Relaxed structures from a DFT study of gaseous Ge(dmamp)2; name: bis(1-dimethylamino-2-methyl-2-propoxo)germanium

They can include metastable forms and fragments. An ion may have rearranged or come apart. Learned potentials proposed many of the starting structures.

The neutral form of Ge(dmamp)2 (12 C, 1 Ge, 28 H, 2 N and 2 O atoms, singlet), relaxed in ωB97X-D3(BJ):
45
pbc="F F F"
Ge 1.131 0.601 -0.002
O 0.553 -0.069 1.618
C -0.718 0.253 2.145
C -1.701 -0.893 1.866
C -0.572 0.429 3.663
C -1.265 1.548 1.467
N -0.196 2.313 0.812
C 0.642 3.054 1.756
C -0.718 3.192 -0.235
H -1.754 -1.072 0.783
H -2.712 -0.654 2.237
H -1.36 -1.812 2.369
H -0.141 -0.486 4.095
H 0.096 1.266 3.911
H -1.549 0.614 4.138
H -1.802 2.18 2.2
H -1.97 1.266 0.676
H 0.046 3.78 2.341
H 1.136 2.352 2.438
H 1.42 3.595 1.199
H -1.264 2.584 -0.968
H 0.124 3.683 -0.746
H -1.384 3.971 0.181
O -0.391 0.248 -1.027
C -0.292 -0.64 -2.119
C -1.711 -0.904 -2.635
C 0.541 -0.005 -3.244
C 0.291 -1.981 -1.611
N 1.483 -1.802 -0.778
C 2.736 -1.898 -1.519
C 1.506 -2.7 0.373
H -2.164 0.039 -2.977
H -2.34 -1.313 -1.829
H -1.709 -1.615 -3.477
H 0.014 0.883 -3.624
H 1.52 0.332 -2.876
H 0.698 -0.703 -4.083
H 0.485 -2.673 -2.453
H -0.484 -2.442 -0.982
H 2.731 -1.221 -2.381
H 3.57 -1.604 -0.865
H 2.917 -2.929 -1.884
H 1.592 -3.762 0.064
H 2.363 -2.447 1.014
H 0.598 -2.558 0.97

The cation of Ge(dmamp)2 (12 C, 1 Ge, 28 H, 2 N and 2 O atoms, charge +1, doublet), relaxed in ωB97X-D3(BJ):
45
pbc="F F F"
Ge 0.25 -0.816 -0.183
O 1.394 0.496 0.205
C 1.539 0.825 1.592
C 0.512 1.901 1.958
C 2.956 1.355 1.8
C 1.381 -0.482 2.401
N 0.269 -1.33 1.896
C -1.017 -1.073 2.587
C 0.602 -2.768 2.016
H -0.509 1.604 1.68
H 0.745 2.826 1.41
H 0.539 2.125 3.035
H 3.101 2.274 1.214
H 3.699 0.613 1.472
H 3.135 1.591 2.861
H 2.307 -1.061 2.284
H 1.239 -0.276 3.474
H -1.812 -1.645 2.094
H -1.274 -0.013 2.534
H -0.931 -1.384 3.641
H 0.759 -3.035 3.074
H -0.225 -3.366 1.612
H 1.514 -2.989 1.446
O -1.454 -0.293 -0.158
C -1.92 0.417 -1.313
C -1.683 1.915 -1.104
C -3.412 0.132 -1.464
C -1.184 -0.16 -2.544
N 0.26 -0.394 -2.283
C 1.113 0.759 -2.657
C 0.739 -1.6 -2.998
H -1.956 2.489 -2.003
H -2.309 2.268 -0.271
H -0.639 2.133 -0.843
H -3.595 -0.95 -1.544
H -3.955 0.513 -0.587
H -3.817 0.627 -2.361
H -1.306 0.489 -3.425
H -1.633 -1.136 -2.773
H 1.08 0.895 -3.75
H 2.144 0.565 -2.338
H 0.765 1.668 -2.162
H 0.624 -1.468 -4.085
H 0.165 -2.479 -2.675
H 1.8 -1.762 -2.764

The anion of Ge(dmamp)2 (12 C, 1 Ge, 28 H, 2 N and 2 O atoms, charge -1, doublet), relaxed in ωB97X-D3(BJ):
45
pbc="F F F"
Ge 1.906 1.316 1.499
O 0.223 2.136 1.698
C -1.024 1.527 1.881
C -0.932 0.277 2.777
C -1.929 2.546 2.607
C -1.661 1.062 0.537
N -1.365 1.841 -0.658
C -1.556 3.27 -0.553
C -2.052 1.288 -1.801
H 0.013 -1.437 -1.36
H -1.925 -0.191 2.905
H -0.541 0.556 3.769
H -1.462 2.808 3.57
H -2.047 3.473 2.03
H -2.931 2.127 2.803
H -2.766 0.99 0.692
H -1.292 0.046 0.331
H -2.611 3.557 -0.324
H -0.892 3.667 0.225
H -1.283 3.74 -1.512
H -1.808 0.219 -1.906
H -1.732 1.803 -2.723
H -3.164 1.376 -1.729
O 1.285 -0.141 0.44
C 1.884 -0.545 -0.766
C 1.801 0.59 -1.803
C 3.352 -0.945 -0.547
C 1.084 -1.741 -1.331
N 1.244 -3.02 -0.641
C 0.675 -4.096 -1.427
C 0.685 -3.021 0.703
H 2.334 1.471 -1.412
H 0.752 0.886 -1.947
H 2.248 0.298 -2.77
H 3.921 -0.067 -0.2
H 3.421 -1.734 0.216
H 3.812 -1.321 -1.477
H 1.406 -1.903 -2.375
H -0.246 -0.456 2.331
H 1.156 -4.142 -2.417
H 0.841 -5.061 -0.92
H -0.424 -3.982 -1.585
H -0.417 -2.858 0.697
H 0.888 -3.993 1.182
H 1.132 -2.213 1.295
